Relaxed structures: P63mc CdS(11-20) on Pmc21 ScAlN2(110) [wurtzite (10-10)]

2 cells of CdS(11-20) on 3 of ScAlN2(110), with [0001] along [1-10]; the film is strained by +3.0% and +0.4% in the plane and −1.9% along its normal. The learned potential PET-MAD placed the film on the substrate, for up to three pairs of terminations. DFT then relaxed up to 6 Å on each side of the interface, with the rest of the substrate held and the rest of the film rigid, and the same atoms of each slab alone.

The interface (42 Al, 36 Cd, 84 N, 36 S and 42 Sc atoms), relaxed in r2SCAN+rVV10:
240
Lattice="0 6.7844 0 -14.8017 0 0 0 0 50.4" pbc="T T F"
Sc -12.286 4.677 6.835
Sc -7.352 4.677 6.835
Sc -2.418 4.677 6.835
N -10.398 1.122 6.952
N -5.464 1.122 6.952
N -0.53 1.122 6.952
N -10.305 4.73 6.994
N -5.371 4.73 6.994
N -0.437 4.73 6.994
Al -12.134 1.223 7.316
Al -7.2 1.223 7.316
Al -2.266 1.223 7.316
Sc -9.878 2.88 7.824
Sc -4.944 2.88 7.824
Sc -0.011 2.88 7.824
Al -14.766 6.357 7.8
N -12.867 6.409 7.767
Al -9.832 6.357 7.8
N -7.933 6.409 7.767
Al -4.899 6.357 7.8
N -2.999 6.409 7.767
N -12.638 2.896 7.929
N -7.704 2.896 7.929
N -2.77 2.896 7.929
Al -12.235 2.873 9.847
Al -7.301 2.873 9.847
Al -2.368 2.873 9.847
Sc -12.347 6.293 9.794
Sc -7.413 6.293 9.794
Sc -2.479 6.293 9.794
N -10.195 6.376 9.763
N -5.261 6.376 9.763
N -0.327 6.376 9.763
N -10.365 2.754 9.853
N -5.431 2.754 9.853
N -0.497 2.754 9.853
Al -14.724 1.21 10.727
Al -9.79 1.21 10.727
Al -4.856 1.21 10.727
N -12.832 1.298 10.657
N -7.898 1.298 10.657
N -2.964 1.298 10.657
N -12.644 4.477 10.814
Sc -9.878 4.517 10.769
N -7.71 4.477 10.814
Sc -4.944 4.517 10.769
N -2.776 4.477 10.814
Sc -0.01 4.517 10.769
N -10.176 1.225 12.631
N -5.242 1.225 12.631
N -0.308 1.225 12.631
Sc -12.338 1.184 12.654
Sc -7.404 1.184 12.654
Sc -2.47 1.184 12.654
Al -12.243 4.495 12.7
Al -7.309 4.495 12.7
Al -2.375 4.495 12.7
N -10.364 4.391 12.758
N -5.431 4.391 12.758
N -0.497 4.391 12.758
Al -14.71 2.847 13.625
Al -9.776 2.847 13.625
Al -4.842 2.847 13.625
N -12.831 2.951 13.567
N -7.897 2.951 13.567
N -2.964 2.951 13.567
N -12.643 6.117 13.694
N -7.709 6.117 13.694
N -2.775 6.117 13.694
Sc -9.871 6.158 13.671
Sc -4.937 6.158 13.671
Sc -0.003 6.158 13.671
N -10.176 2.852 15.527
N -5.242 2.852 15.527
N -0.308 2.852 15.527
Sc -12.338 2.81 15.551
Sc -7.404 2.81 15.551
Sc -2.47 2.81 15.551
Al -12.243 6.121 15.596
Al -7.309 6.121 15.596
Al -2.375 6.121 15.596
N -10.364 6.018 15.654
N -5.431 6.018 15.654
N -0.497 6.018 15.654
Al -14.71 4.473 16.521
Al -9.776 4.473 16.521
Al -4.842 4.473 16.521
N -12.831 4.577 16.463
N -7.897 4.577 16.463
N -2.964 4.577 16.463
N -12.643 0.959 16.59
Sc -9.871 1 16.567
N -7.709 0.959 16.59
Sc -4.937 1 16.567
N -2.775 0.959 16.59
Sc -0.003 1 16.567
Sc -12.338 4.436 18.447
Sc -7.404 4.436 18.447
Sc -2.47 4.436 18.447
N -10.176 4.478 18.424
N -5.242 4.478 18.424
N -0.308 4.478 18.424
Al -12.243 0.963 18.492
Al -7.309 0.963 18.492
Al -2.375 0.963 18.492
N -10.364 0.86 18.551
N -5.431 0.86 18.551
N -0.497 0.86 18.551
Al -14.71 6.1 19.418
Al -9.776 6.1 19.418
Al -4.842 6.1 19.418
N -12.831 6.203 19.36
N -7.897 6.203 19.36
N -2.964 6.203 19.36
N -12.643 2.585 19.487
Sc -9.871 2.627 19.463
N -7.709 2.585 19.487
Sc -4.937 2.627 19.463
N -2.775 2.585 19.487
Sc -0.003 2.627 19.463
N -10.219 6.096 21.315
Sc -7.419 6.064 21.319
N -5.251 6.125 21.272
N -0.279 6.094 21.339
N -10.36 2.504 21.439
Al -12.243 2.586 21.37
Al -7.328 2.607 21.397
Al -2.372 2.6 21.385
Sc -12.38 6.051 21.38
Sc -2.433 6.099 21.358
N -5.434 2.527 21.467
N -0.49 2.508 21.457
N -7.908 1.032 22.21
Al -9.78 0.936 22.273
Al -4.852 0.93 22.261
Al -14.684 0.953 22.309
N -12.812 1.063 22.259
N -2.969 1.07 22.273
N -7.793 4.244 22.333
Sc -4.894 4.338 22.285
N -12.661 4.153 22.392
N -2.741 4.231 22.37
Sc -9.91 4.264 22.375
Sc -0.038 4.252 22.423
N -5.324 0.845 24.119
Sc -7.478 0.778 24.207
Sc -12.266 1.034 24.243
N -10.087 0.963 24.193
N -0.31 0.965 24.182
Al -7.376 4.342 24.234
N -5.505 4.4 24.211
Sc -2.529 1.06 24.291
Al -12.243 4.181 24.284
Al -2.477 4.26 24.318
N -10.322 4.036 24.433
N -0.578 4.141 24.481
Al -5.311 2.626 24.735
N -12.653 5.908 24.91
N -7.499 2.654 24.971
Al -9.401 2.53 25.109
N -3.445 2.792 25.101
N -2.789 5.956 25.079
Al -14.712 2.545 25.157
Sc -14.655 5.976 25.238
N -12.893 2.739 25.318
N -7.968 5.807 25.275
Sc -10.125 5.897 25.324
Sc -4.871 5.954 25.299
S -1.071 1.859 27.188
Cd -11.867 2.998 27.237
Cd -3.531 2.882 27.282
Cd -2.222 6.266 27.278
S -9.468 1.804 27.35
Cd -8.146 6.174 27.411
S -10.768 5.242 27.721
S -4.452 5.277 27.75
S -0.296 5.479 28.881
Cd -7.854 2.882 29.003
S -5.292 2.107 29.081
Cd -12.561 6.334 29.061
S -12.758 2.039 29.393
Cd -0.282 2.969 29.353
S -7.569 5.368 29.628
Cd -5.307 6.482 29.773
Cd -1.396 6.342 31.12
S -8.972 2.098 31.222
S -1.685 2.1 31.247
Cd -4.134 2.963 31.211
Cd -11.36 2.942 31.301
S -11.531 5.479 31.286
Cd -9.178 6.351 31.331
S -3.799 5.471 31.475
S -12.751 2.13 33.298
S -5.351 2.13 33.298
Cd -7.773 2.96 33.299
Cd -0.372 2.96 33.299
S -7.74 5.521 33.299
S -0.339 5.521 33.299
Cd -12.732 6.352 33.298
Cd -5.331 6.352 33.298
S -9.051 2.13 35.334
S -1.65 2.13 35.334
Cd -11.474 2.96 35.335
Cd -4.073 2.96 35.335
S -11.44 5.521 35.335
S -4.039 5.521 35.335
Cd -9.032 6.352 35.334
Cd -1.631 6.352 35.334
S -12.751 2.13 37.37
S -5.351 2.13 37.37
Cd -7.773 2.96 37.371
Cd -0.372 2.96 37.371
S -7.74 5.521 37.37
S -0.339 5.521 37.37
Cd -12.732 6.352 37.37
Cd -5.331 6.352 37.37
S -9.039 2.162 39.425
S -1.638 2.162 39.425
Cd -11.45 2.996 39.352
Cd -4.049 2.996 39.352
S -11.453 5.555 39.421
S -4.052 5.555 39.421
Cd -9.041 6.388 39.353
Cd -1.64 6.388 39.353
S -12.724 2.168 41.41
S -5.323 2.168 41.41
S -7.767 5.561 41.411
S -0.366 5.561 41.411
Cd -7.742 2.988 41.511
Cd -0.341 2.988 41.511
Cd -12.745 6.38 41.507
Cd -5.344 6.38 41.507
Cd -11.065 3.277 42.947
Cd -3.664 3.277 42.947
Cd -9.422 6.668 42.953
Cd -2.022 6.668 42.953
S -8.944 2.21 43.568
S -1.543 2.21 43.568
S -11.545 5.603 43.567
S -4.144 5.603 43.567

The strained slab of P63mc CdS(11-20) alone (36 Cd and 36 S atoms), relaxed in r2SCAN+rVV10:
72
Lattice="0 6.7844 0 -14.8017 0 0 0 0 30.24" pbc="T T F"
S -8.943 2.213 6.886
S -1.542 2.212 6.886
S -11.55 5.602 6.89
S -4.149 5.602 6.89
Cd -11.065 3.277 7.505
Cd -3.664 3.277 7.505
Cd -9.43 6.673 7.502
Cd -2.029 6.673 7.502
Cd -7.742 2.991 8.944
Cd -0.341 2.991 8.944
Cd -12.748 6.381 8.949
Cd -5.347 6.381 8.949
S -12.722 2.171 9.043
S -5.321 2.171 9.043
S -7.771 5.566 9.043
S -0.37 5.566 9.043
S -9.04 2.166 11.029
S -1.639 2.166 11.029
S -11.455 5.558 11.035
S -4.055 5.558 11.035
Cd -11.453 2.996 11.102
Cd -4.052 2.996 11.102
Cd -9.042 6.389 11.101
Cd -1.641 6.389 11.101
S -12.754 2.133 13.085
S -5.353 2.133 13.085
Cd -7.776 2.963 13.085
Cd -0.375 2.963 13.085
S -7.742 5.524 13.085
S -0.341 5.524 13.085
Cd -12.734 6.356 13.085
Cd -5.334 6.356 13.085
S -9.053 2.133 15.12
S -1.653 2.133 15.12
Cd -11.476 2.963 15.121
Cd -4.075 2.963 15.121
S -11.443 5.524 15.121
S -4.042 5.524 15.121
Cd -9.034 6.356 15.121
Cd -1.633 6.356 15.121
S -12.754 2.133 17.156
S -5.353 2.133 17.156
Cd -7.776 2.963 17.157
Cd -0.375 2.963 17.157
S -7.742 5.524 17.157
S -0.341 5.524 17.157
Cd -12.734 6.356 17.156
Cd -5.334 6.356 17.156
Cd -11.453 3 19.139
Cd -4.052 3 19.139
Cd -9.043 6.391 19.139
Cd -1.642 6.391 19.139
S -9.042 2.165 19.212
S -1.641 2.165 19.212
S -11.455 5.558 19.208
S -4.054 5.558 19.208
S -12.726 2.172 21.197
S -5.325 2.172 21.197
S -7.77 5.565 21.198
S -0.369 5.565 21.198
Cd -7.744 2.992 21.297
Cd -0.344 2.992 21.297
Cd -12.748 6.384 21.293
Cd -5.347 6.384 21.293
Cd -11.067 3.281 22.734
Cd -3.667 3.281 22.734
Cd -9.425 6.671 22.74
Cd -2.024 6.671 22.74
S -8.947 2.214 23.355
S -1.546 2.214 23.355
S -11.547 5.606 23.353
S -4.146 5.606 23.353
